Relaxed structures from a DFT study of an O vacancy near the interface of amorphous Al2O3 on amorphous InGaZnO4

They can include metastable forms and reference structures, such as a clean host or a free molecule. Learned potentials proposed many of the starting structures, and made any amorphous part.

A periodic cell (Al52Ga20In20O157Zn20, charge +2), relaxed in r2SCAN:
269
Lattice="11 0 0 0 11 0 0 0 25.6374" pbc="T T T"
O 7.533 9.397 0.283
O 0.244 9.846 0.259
Ga 8.243 3.705 0.385
In 2.525 3.853 0.486
Zn 6.837 0.159 0.65
Zn 3.471 0.513 0.681
O 5.626 7.165 0.722
In 10.884 6.064 1.047
Ga 5.623 5.248 1.056
In 9.382 9.014 1.097
O 5.766 3.126 1.184
O 8.936 5.262 1.217
In 3.5 7.444 1.16
O 1.343 7.63 1.173
O 3.766 5.298 1.396
O 9.018 2.618 1.691
Zn 10.925 2.79 1.702
O 3.22 9.845 1.68
O 0.317 0.861 1.8
O 2.95 2.121 1.765
Zn 1.365 9.56 1.878
O 0.947 4.407 2.126
O 5.713 0.143 2.363
Ga 5.683 1.975 2.541
O 9.781 7.44 2.541
O 8.777 10.427 2.604
O 6.361 5.489 2.807
Zn 8.496 5.785 3.067
Ga 10.334 0.196 3.206
O 4.188 7.715 3.161
In 4.168 9.904 3.519
Ga 2.775 2.027 3.581
Zn 8.731 2.805 3.564
O 0.447 9.645 3.617
Ga 1.681 4.874 3.728
O 7.074 1.902 3.804
O 4.563 2.622 3.891
Zn 4.992 4.621 3.949
O 1.242 6.62 4.026
In 6.049 7.293 4.038
Ga 10.842 7.84 3.997
In 7.401 10.815 4.271
O 10.051 1.425 4.536
O 9.328 4.394 4.497
O 2.935 0.492 4.571
O 1.584 3.132 4.556
O 5.905 9.38 4.643
O 3.272 5.109 4.711
O 7.908 6.867 4.815
Zn 3.071 7.114 4.78
Zn 1.572 10.144 5.189
O 6.294 4.128 5.303
O 3.09 8.975 5.305
Ga 5.883 2.341 5.387
Zn 10.711 3.252 5.449
O 8.831 10.04 5.575
O 10.563 7.853 5.766
O 5.016 6.955 5.903
In 7.96 5.045 6.025
O 6.646 0.83 6.089
In 2.716 3.898 6.519
O 4.422 2.54 6.608
In 8.697 8.242 6.646
In 4.804 8.929 6.577
In 9.823 0.477 6.679
Zn 3.188 0.965 6.845
O 0.712 4.544 6.797
O 0.708 10.546 6.822
Zn 0.095 6.365 6.86
O 9.772 2.555 7.066
O 9.025 6.222 7.409
Zn 4.96 6.368 7.729
O 1.57 7.387 7.708
O 6.912 8.856 7.661
O 4.281 10.641 7.67
O 2.005 2.176 7.827
O 7.062 4.104 7.856
O 3.969 4.781 7.948
Ga 0.904 9.091 7.991
In 6.452 10.979 8.016
Ga 5.258 3.423 8.13
O 8.529 0.345 8.443
O 10.132 8.817 8.522
In 8.232 2.499 8.611
In 0.25 3.375 8.605
O 4.44 8.123 8.613
O 6.07 1.882 8.8
Zn 8.178 5.537 9.088
O 2.005 9.997 9.237
O 6.16 6.119 9.325
Zn 2.101 6.452 9.267
Zn 1.613 0.878 9.42
O 10.805 1.506 9.55
Ga 3.803 9.643 9.501
O 9.403 4.039 9.588
In 6.5 8.217 9.705
O 1.678 4.405 9.85
O 5.64 10.197 9.975
O 4.662 3.528 10.224
Ga 10.022 7.958 10.154
O 8.327 7.181 10.309
In 9.47 0.268 10.508
Ga 4.96 5.33 10.512
O 0.476 6.922 10.486
O 3.5 6.49 10.597
O 7.976 1.802 10.7
Zn 5.972 1.873 10.709
Ga 2.864 3.316 10.88
O 2.186 1.647 11.188
O 9.803 9.412 11.337
O 3.533 9.327 11.544
In 9.3 3.118 11.618
In 1.147 5.474 11.793
Ga 4.349 7.515 11.956
O 6.024 8.456 12.041
Zn 7.667 6.424 12.112
Zn 5.281 10.345 12.118
O 5.563 5.941 12.152
O 5.203 1.248 12.281
O 0.114 3.685 12.292
O 10.191 1.099 12.446
O 2.89 4.363 12.387
O 8.197 4.645 12.437
Ga 1.042 1.432 12.694
Ga 2.368 9.158 13.115
Ga 9.884 9.012 13.155
O 8.41 7.824 13.325
O 3.261 7.422 13.394
O 0.621 8.338 13.417
Zn 4.378 4.825 13.463
O 1.689 10.873 13.559
Ga 6.009 1.975 13.729
O 0.451 5.687 13.733
O 7.857 2.186 13.75
Ga 6.785 8.518 13.86
O 5.924 3.799 13.972
Al 0.104 3.999 14.14
Al 7.777 4.069 14.057
O 6.366 10.279 14.05
O 0.919 2.39 14.269
O 9.587 10.04 14.63
In 9.395 1.135 14.747
Al 0.654 7.093 14.707
O 9.454 3.783 14.848
O 7.499 5.621 15.011
O 3.138 9.311 14.952
O 5.738 7.655 15.206
O 4.158 5.745 15.266
Al 3.671 7.586 15.257
O 5.383 1.468 15.411
Al 1.962 10.561 15.35
O 3.124 3.425 15.736
O 2.037 6.815 15.701
O 10.258 7.353 15.721
Al 6.262 10.956 15.684
Al 5.855 5.762 15.795
Al 1.456 2.518 16.023
O 0.744 4.262 15.958
Al 2.503 5.077 16.041
Al 8.675 6.569 16.022
O 7.899 0.352 16.23
O 2.312 1.002 16.225
Al 9.86 9.101 16.209
O 0.596 9.76 16.224
O 8.163 8.32 16.273
Al 4.643 2.804 16.382
O 10.569 1.902 16.474
Al 9.798 3.576 16.669
O 5.767 4.165 16.726
O 5.571 9.78 16.78
Al 6.531 8.253 16.929
O 8.084 2.865 17.246
O 8.962 5.19 17.157
O 6.679 6.429 17.345
O 3.975 7.715 17.256
Al 7.288 4.395 17.598
Al 7.91 1.2 17.773
O 2.54 5.231 17.815
O 2.848 10.258 17.758
O 4.335 2.02 17.913
Al 4.253 9.342 17.861
Al 1.127 9.679 17.919
O 1.585 2.601 17.995
Al 2.706 1.099 18.102
Al 2.74 6.912 18.288
O 10.142 9.172 18.276
O 1.386 8.03 18.441
O 10.373 3.561 18.457
O 6.494 0.573 18.637
Al 10.916 1.803 18.579
Al 1.189 4.317 18.637
O 9.334 0.861 18.743
O 6.744 8.527 18.707
O 0.878 0.211 18.773
O 0.175 5.809 18.845
Al 9.494 5.118 19.127
Al 7.22 6.818 19.146
Al 10.727 7.521 19.111
O 8.979 6.914 19.232
O 7.497 4.816 19.308
Al 5.15 1.583 19.461
Al 9.49 10.311 19.567
O 4.575 9.371 19.658
Al 6.392 10.004 19.787
O 3.37 0.981 19.872
O 3.429 6.76 19.922
O 0.448 1.905 20.375
O 1.839 4.223 20.36
O 5.962 6.42 20.364
O 6.027 2.852 20.466
O 8.018 10.165 20.48
Al 0.979 0.196 20.659
Al 6.206 4.66 20.81
Al 4.833 7.783 20.756
O 2.131 9.799 20.846
O 5.589 0.402 20.874
O 9.799 4.817 20.859
O 0.12 7.646 20.858
Al 3.788 10.574 20.909
Al 2.911 5.481 21.038
O 10.466 10.326 21.002
Al 1.184 2.989 21.484
O 6.185 8.81 21.483
Al 10.944 6.019 21.637
O 4.352 4.608 21.658
Al 1.687 8.22 21.735
Al 6.607 1.697 21.841
O 1.699 6.261 22.081
O 3.586 8.131 22.053
Al 7.592 9.639 22.12
O 8.295 2.327 22.288
O 7.278 4.834 22.309
Al 9.047 4.147 22.362
O 0.968 0.473 22.487
O 2.596 2.519 22.556
O 0.045 3.645 22.644
O 3.847 10.964 22.738
Al 10.604 10.236 22.819
Al 4.101 3.387 22.924
O 6.963 0.1 23.021
O 9.81 5.999 23.018
O 9.053 9.08 22.977
O 5.587 2.425 23.136
Al 2.422 0.861 23.294
O 0.765 8.851 23.26
Al 6.625 5.692 23.724
O 5.067 6.395 23.701
Al 4.128 7.834 23.682
Al 5.316 10.783 23.726
Al 9.253 7.469 23.756
Al 8.682 1.705 23.921
O 9.992 0.509 24.205
O 7.588 7.116 24.253
O 5.327 9.086 24.27
O 9.243 3.527 24.361
Al 0.038 3.797 24.364
O 4.021 3.435 24.71
O 2.806 7.988 24.819
O 2.095 0.492 24.954
Al 5.678 2.588 25.025
Al 1.026 8.362 25.003
O 0.964 5.059 25.145
O 5.128 0.76 25.227
O 7.452 1.873 25.222
O 6.662 4.563 25.153
O 10.249 7.625 25.223
Al 6.505 8.152 25.223
O 0.567 2.509 25.443
Al 0.395 0.672 25.533

A periodic cell (Al52Ga20In20O157Zn20), relaxed in r2SCAN:
269
Lattice="11 0 0 0 11 0 0 0 25.6374" pbc="T T T"
O 7.565 9.47 0.217
O 0.276 9.911 0.232
Ga 8.297 3.755 0.316
In 2.562 3.936 0.502
Zn 6.963 0.249 0.694
Zn 3.557 0.546 0.695
O 5.683 7.194 0.674
In 9.404 9.077 1.04
Ga 5.688 5.3 1.064
O 8.94 5.336 1.107
In 3.553 7.489 1.129
O 1.375 7.712 1.143
O 5.845 3.229 1.167
In 10.923 6.134 1.152
O 3.833 5.366 1.323
O 9.096 2.666 1.603
O 0.408 0.962 1.739
O 3.077 2.187 1.685
Zn 0.004 2.89 1.66
O 3.306 9.888 1.708
Zn 1.437 9.628 1.836
O 0.922 4.497 2.179
O 5.837 0.306 2.363
O 8.777 10.614 2.411
O 9.665 7.54 2.531
Ga 5.802 2.132 2.57
O 6.377 5.558 2.847
Zn 8.435 5.823 2.981
Ga 10.345 0.296 3.069
O 4.239 7.698 3.124
Ga 2.855 2.037 3.483
Zn 8.88 2.897 3.503
O 0.391 9.729 3.501
In 4.224 9.887 3.585
O 7.167 2.133 3.836
O 1.101 6.737 3.777
O 4.607 2.703 3.896
Zn 4.973 4.714 3.959
Ga 1.335 4.885 3.979
Ga 10.743 7.963 3.979
In 7.359 10.913 4.099
O 1.578 3.007 4.314
O 9.382 4.564 4.257
In 6.025 7.325 4.264
Zn 2.919 7.112 4.443
O 6.021 9.376 4.422
O 2.947 0.47 4.464
O 10.088 1.472 4.452
O 3.197 5.156 4.588
O 7.92 6.87 4.954
Zn 1.536 10.133 5.061
O 2.985 8.889 5.202
Ga 5.83 2.468 5.438
O 8.773 10.036 5.385
O 6.221 4.292 5.493
Zn 0.186 2.916 5.678
O 10.644 8.097 5.783
O 6.472 0.83 5.877
O 0.86 4.88 5.934
In 8.288 4.969 5.966
O 4.946 6.884 6.06
In 9.76 0.534 6.413
In 2.786 4.118 6.454
Zn 2.96 0.959 6.644
O 4.277 2.486 6.619
In 8.635 8.232 6.555
O 0.709 10.693 6.697
Zn 0.27 6.503 6.76
O 9.817 2.633 7.029
In 3.946 8.413 7.043
O 1.653 2.407 7.162
Zn 5.701 5.595 7.325
O 9.369 6.255 7.352
O 4.09 10.553 7.429
O 1.755 7.661 7.587
O 6.855 8.703 7.561
In 6.373 10.78 7.659
O 7.372 4.387 7.819
Ga 0.692 9.226 7.821
O 8.416 0.482 7.986
O 4.051 4.709 7.996
Ga 4.732 3.011 8.41
In 8.111 2.542 8.539
O 9.98 8.932 8.528
O 6.054 1.781 8.664
In 0.263 2.846 8.783
Zn 8.592 5.467 9.023
O 4.305 8.55 9.149
O 5.913 6.186 9.23
O 1.777 9.643 9.325
Ga 3.721 10.353 9.422
O 10.758 0.976 9.605
O 9.504 3.794 9.611
Zn 2.173 7.618 9.569
In 6.428 8.181 9.644
O 1.687 3.821 9.918
O 6.865 10.238 9.866
In 9.001 10.812 9.942
Ga 9.977 7.881 10.116
O 4.508 3.43 10.245
O 8.324 7.02 10.216
Zn 1.335 0.204 10.3
Ga 4.665 5.337 10.282
O 0.447 6.85 10.335
Zn 6.116 1.033 10.553
O 8.01 1.622 10.556
O 3.175 6.443 10.697
Ga 2.874 2.952 11.102
O 9.848 9.367 11.26
In 1.193 5.27 11.543
O 2.097 1.357 11.591
In 9.212 2.837 11.694
O 3.279 9.344 11.845
Ga 4.18 7.525 11.943
O 5.414 5.925 11.957
Zn 7.506 6.254 11.959
O 5.801 8.517 11.993
O 5.174 1.211 12.215
O 10.986 3.64 12.235
O 2.876 4.202 12.418
O 8.148 4.53 12.385
Zn 4.876 10.333 12.454
O 10.108 1.086 12.791
Ga 0.932 1.275 13.038
Ga 9.768 8.927 13.053
O 8.253 7.765 13.161
Ga 2.228 9.079 13.341
Zn 4.337 4.903 13.394
O 0.51 8.248 13.42
O 3.248 7.31 13.496
O 0.633 5.576 13.615
Ga 5.91 2.033 13.66
Ga 6.642 8.451 13.737
O 7.758 2.173 13.767
O 1.516 10.752 13.905
O 5.859 3.845 13.976
Al 0.068 3.975 14.027
Al 7.751 4.045 14.034
O 6.206 10.204 14.068
O 1.045 2.531 14.323
Al 0.64 6.941 14.633
O 9.466 9.92 14.551
In 9.287 1.059 14.777
O 9.449 3.79 14.82
O 7.467 5.566 15.021
O 3.088 9.213 15.096
O 5.73 7.604 15.215
O 4.124 5.683 15.334
Al 3.64 7.491 15.311
O 5.307 1.458 15.364
O 10.19 7.207 15.581
Al 1.933 10.433 15.648
O 1.966 6.765 15.741
Al 6.169 10.937 15.669
O 3.073 3.398 15.844
Al 5.828 5.681 15.808
Al 9.824 8.957 15.999
Al 1.412 2.515 16.081
O 0.665 4.259 16.104
Al 2.452 5.045 16.088
Al 8.627 6.479 16.051
O 7.819 0.294 16.218
O 2.248 0.989 16.312
Al 4.597 2.757 16.413
O 8.191 8.243 16.353
O 0.444 9.659 16.37
O 10.541 1.864 16.453
Al 9.835 3.569 16.649
O 5.751 4.095 16.765
O 5.519 9.752 16.794
Al 6.511 8.221 16.918
O 8.079 2.79 17.227
O 8.929 5.129 17.187
O 6.661 6.389 17.348
O 3.959 7.654 17.291
Al 7.287 4.302 17.612
O 2.718 10.15 17.699
Al 7.902 1.137 17.77
Al 4.183 9.301 17.849
O 4.298 1.926 17.929
O 2.526 5.207 17.862
Al 2.632 1.044 18.147
O 1.539 2.572 18.068
Al 0.967 9.575 18.086
Al 2.733 6.872 18.336
O 10.315 3.503 18.496
O 6.487 0.528 18.649
Al 10.886 1.784 18.646
Al 1.151 4.301 18.632
O 1.371 7.94 18.563
O 10.194 9.09 18.603
O 6.741 8.498 18.705
O 0.868 0.201 18.839
O 9.322 0.807 18.76
O 0.115 5.742 18.895
Al 7.199 6.783 19.133
Al 9.455 5.037 19.209
O 7.461 4.728 19.323
O 8.936 6.823 19.33
Al 10.691 7.433 19.282
Al 5.118 1.508 19.472
O 4.549 9.339 19.638
Al 9.476 10.301 19.672
Al 6.38 9.963 19.787
O 3.335 0.886 19.892
O 3.451 6.742 19.955
O 1.873 4.242 20.346
O 5.946 6.384 20.34
O 0.443 1.913 20.457
O 5.985 2.797 20.46
O 7.986 10.172 20.52
Al 0.972 0.198 20.727
Al 4.84 7.759 20.748
Al 6.154 4.62 20.778
O 5.565 0.347 20.883
O 9.767 4.701 20.943
O 2.066 9.755 20.862
O 0.104 7.47 21.012
Al 3.757 10.473 20.951
Al 2.946 5.471 21.061
O 10.437 10.38 21.105
Al 1.298 2.998 21.478
O 6.198 8.767 21.468
O 4.377 4.574 21.641
Al 6.593 1.653 21.824
Al 0.054 5.776 21.814
Al 1.663 8.166 21.777
O 3.61 8.232 22.025
Al 7.584 9.611 22.145
O 1.824 6.272 22.167
O 8.261 2.339 22.26
O 7.185 4.854 22.297
Al 8.869 4.191 22.391
O 1.004 0.466 22.55
O 2.692 2.455 22.505
O 0.434 3.972 22.642
O 3.87 10.931 22.767
Al 4.14 3.371 22.922
Al 10.61 10.24 22.885
O 6.982 0.099 23.017
O 9.056 9.076 23.003
O 5.608 2.397 23.134
O 9.779 5.933 23.092
Al 2.475 0.855 23.317
O 0.77 8.851 23.283
O 5.019 6.43 23.629
Al 6.575 5.754 23.705
Al 4.139 7.902 23.655
Al 9.271 7.457 23.763
Al 5.348 10.824 23.755
Al 8.704 1.723 23.88
O 10.002 0.537 24.2
O 9.316 3.539 24.215
O 7.573 7.158 24.201
Al 0.101 3.935 24.335
O 5.355 9.119 24.257
O 4.05 3.465 24.695
O 2.838 8.062 24.808
O 2.158 0.535 24.982
Al 5.712 2.639 25.023
Al 1.046 8.389 25.017
O 6.691 4.604 25.092
O 5.197 0.805 25.243
O 7.502 1.95 25.189
O 0.991 5.157 25.212
O 10.263 7.658 25.228
Al 6.546 8.212 25.209
O 0.605 2.585 25.356
Al 0.448 0.747 25.508

A periodic cell (Al52Ga20In20O157Zn20), relaxed in r2SCAN:
269
Lattice="11 0 0 0 11 0 0 0 25.6374" pbc="T T T"
O 7.517 9.47 0.178
O 0.209 9.907 0.218
Ga 8.24 3.731 0.353
In 2.499 3.938 0.477
Zn 6.942 0.245 0.727
Zn 3.507 0.553 0.664
O 5.632 7.19 0.665
In 9.336 9.066 1.036
Ga 5.622 5.295 1.063
O 8.876 5.319 1.133
In 3.483 7.485 1.078
O 1.305 7.711 1.149
O 5.805 3.228 1.169
In 10.861 6.129 1.19
O 3.768 5.365 1.296
O 2.998 2.204 1.642
O 3.202 9.851 1.589
O 0.309 0.952 1.738
O 9.019 2.672 1.689
Zn 10.931 2.894 1.688
Zn 1.335 9.632 1.862
O 0.864 4.495 2.199
O 5.694 0.302 2.313
O 8.624 10.627 2.374
O 9.535 7.537 2.535
Ga 5.682 2.12 2.559
O 6.267 5.558 2.862
Ga 10.187 0.323 3.041
Zn 8.332 5.783 3.006
O 4.098 7.688 3.08
Ga 2.714 2.076 3.437
O 0.218 9.739 3.487
In 4.09 9.916 3.467
Zn 8.759 2.892 3.602
O 7.043 2.054 3.845
O 0.9 6.679 3.802
O 4.476 2.706 3.869
Zn 4.856 4.702 3.988
Ga 1.222 4.839 4.04
Ga 10.593 7.98 3.996
In 7.208 10.884 4.103
In 5.852 7.331 4.23
O 2.826 0.464 4.268
O 1.386 2.963 4.297
Zn 2.73 7.113 4.314
O 9.169 4.574 4.372
O 5.85 9.374 4.35
O 9.943 1.415 4.498
O 3.08 5.167 4.636
O 7.684 6.889 5.038
O 2.671 8.948 4.974
Zn 1.379 10.386 5.009
Ga 5.67 2.396 5.402
O 6.117 4.191 5.446
O 8.573 9.986 5.407
Zn 0.145 2.86 5.793
O 10.381 8.013 5.784
O 6.187 0.725 5.871
O 0.789 4.847 6.033
In 7.942 4.992 6.036
O 4.744 7.12 6.044
In 9.581 0.435 6.457
In 2.775 4.302 6.64
In 8.427 8.212 6.596
O 4.235 2.688 6.696
Zn 10.987 6.442 6.729
O 0.549 10.655 6.712
In 3.51 8.617 6.802
Zn 2.972 1.168 7.072
O 9.78 2.468 7.127
O 1.613 2.49 7.273
O 9.08 6.171 7.41
O 1.567 7.624 7.503
O 3.859 10.583 7.563
Zn 5.351 6.719 7.821
O 6.738 8.701 7.798
In 6.075 10.803 7.75
Ga 0.657 9.234 7.888
O 7.092 4.176 7.985
O 4.154 5.048 8.037
O 8.204 0.304 8.059
Ga 5.255 3.504 8.163
O 5.984 1.819 8.575
In 8.112 2.39 8.602
O 10.02 8.808 8.596
O 3.978 8.121 8.8
In 0.213 2.786 8.898
Zn 8.384 5.419 9.131
Zn 2.316 7.072 9.293
O 1.761 9.824 9.333
O 6.205 6.366 9.511
O 9.424 3.744 9.642
Ga 3.609 9.756 9.651
O 10.46 1.006 9.761
O 1.728 3.831 9.881
In 6.984 8.421 9.989
O 5.275 10.503 9.958
In 8.776 10.649 10.076
O 4.687 3.458 10.173
Ga 10.229 7.848 10.199
O 0.662 6.738 10.311
Ga 4.939 5.313 10.439
O 8.645 6.914 10.427
Zn 5.837 1.517 10.515
Zn 0.832 10.96 10.549
O 7.825 1.549 10.633
O 3.376 6.317 10.749
Ga 2.966 2.926 10.974
O 10.336 9.411 11.307
O 2.07 1.318 11.364
In 1.27 5.178 11.587
O 3.393 9.294 11.626
In 9.227 2.707 11.681
Ga 4.335 7.433 11.963
O 5.909 8.497 12.037
O 5.557 5.883 12.142
Zn 7.79 6.227 12.128
O 0.013 3.566 12.246
Zn 5.116 10.354 12.183
O 5.072 1.277 12.271
O 2.95 4.065 12.403
O 8.191 4.423 12.401
O 10.2 1.024 12.791
Ga 1.044 1.337 12.948
Ga 9.961 8.998 13.087
O 8.397 7.856 13.163
Ga 2.369 9.083 13.25
Zn 4.39 4.773 13.42
O 3.326 7.385 13.46
O 0.654 8.251 13.464
O 0.653 5.556 13.614
Ga 5.952 1.963 13.696
O 7.807 2.096 13.769
Ga 6.769 8.49 13.782
O 1.67 10.774 13.771
O 5.923 3.775 14.043
Al 0.098 3.944 14.047
O 6.326 10.246 14.038
Al 7.792 3.972 14.053
O 1.093 2.501 14.316
Al 0.698 6.931 14.644
O 9.573 9.917 14.609
In 9.362 1.033 14.79
O 9.482 3.73 14.832
O 7.538 5.561 14.98
O 3.178 9.235 15.058
O 5.8 7.608 15.197
O 4.185 5.686 15.284
Al 3.707 7.507 15.292
O 5.357 1.427 15.403
Al 2 10.448 15.546
O 10.261 7.2 15.617
O 2.044 6.755 15.714
Al 6.238 10.919 15.666
O 3.13 3.395 15.82
Al 5.891 5.675 15.769
Al 8.68 6.474 16.044
Al 1.466 2.507 16.075
O 0.712 4.249 16.062
Al 2.511 5.038 16.073
Al 9.9 8.952 16.086
O 7.879 0.277 16.232
O 2.294 0.975 16.285
O 8.236 8.233 16.33
O 0.558 9.658 16.319
Al 4.65 2.752 16.409
O 10.592 1.852 16.469
Al 9.861 3.546 16.657
O 5.788 4.103 16.755
O 5.576 9.731 16.775
Al 6.565 8.208 16.91
O 8.106 2.783 17.232
O 8.961 5.113 17.172
O 6.71 6.38 17.323
O 3.999 7.649 17.273
Al 7.315 4.3 17.612
O 2.796 10.164 17.718
Al 7.922 1.13 17.775
O 2.558 5.2 17.846
Al 4.243 9.293 17.838
O 4.327 1.942 17.927
O 1.581 2.568 18.045
Al 1.055 9.587 18.035
Al 2.677 1.037 18.133
Al 2.766 6.869 18.318
O 10.353 3.497 18.485
O 1.401 7.944 18.527
O 10.206 9.087 18.467
O 6.501 0.519 18.641
Al 10.915 1.768 18.614
Al 1.182 4.293 18.622
O 9.348 0.794 18.748
O 6.767 8.486 18.696
O 0.897 0.192 18.808
O 0.142 5.739 18.854
Al 7.223 6.77 19.127
Al 9.484 5.038 19.19
Al 10.723 7.432 19.227
O 7.483 4.738 19.316
O 8.966 6.828 19.291
Al 5.136 1.507 19.468
O 4.575 9.329 19.633
Al 9.491 10.266 19.62
Al 6.396 9.953 19.783
O 3.36 0.89 19.882
O 3.459 6.734 19.944
O 1.862 4.24 20.344
O 5.954 6.382 20.324
O 0.453 1.901 20.427
O 5.995 2.8 20.45
O 8.008 10.15 20.498
Al 0.977 0.186 20.699
Al 4.847 7.754 20.747
Al 6.152 4.62 20.776
O 2.08 9.755 20.842
O 5.582 0.344 20.875
O 9.771 4.708 20.924
Al 3.768 10.475 20.939
O 0.118 7.475 20.963
Al 2.939 5.471 21.055
O 10.457 10.329 21.052
Al 1.269 2.996 21.474
O 6.204 8.765 21.462
O 4.369 4.569 21.627
Al 6.587 1.66 21.826
Al 0.043 5.791 21.797
Al 1.657 8.172 21.763
O 3.603 8.225 22.009
Al 7.582 9.621 22.134
O 1.81 6.27 22.156
O 8.252 2.344 22.253
O 7.178 4.857 22.291
Al 8.868 4.203 22.383
O 0.982 0.459 22.516
O 2.667 2.455 22.491
O 0.394 3.958 22.644
O 3.855 10.939 22.752
Al 4.118 3.368 22.912
Al 10.594 10.236 22.853
O 6.966 0.099 23.013
O 9.045 9.076 22.986
O 5.595 2.41 23.125
O 9.758 5.949 23.062
Al 2.446 0.851 23.299
O 0.742 8.845 23.266
O 4.994 6.424 23.613
Al 4.098 7.887 23.645
Al 6.549 5.74 23.705
Al 9.235 7.457 23.756
Al 5.327 10.819 23.753
Al 8.679 1.736 23.88
O 9.977 0.545 24.169
O 9.27 3.555 24.222
O 7.54 7.152 24.193
O 5.302 9.111 24.25
Al 0.051 3.936 24.341
O 4.013 3.465 24.68
O 2.77 8.02 24.772
O 2.098 0.546 24.957
Al 5.678 2.643 25.018
Al 0.984 8.38 25.014
O 6.644 4.593 25.092
O 5.162 0.815 25.225
O 7.481 1.952 25.2
O 0.927 5.165 25.22
O 10.212 7.646 25.226
Al 6.498 8.202 25.195
O 0.535 2.589 25.373
Al 0.393 0.747 25.502
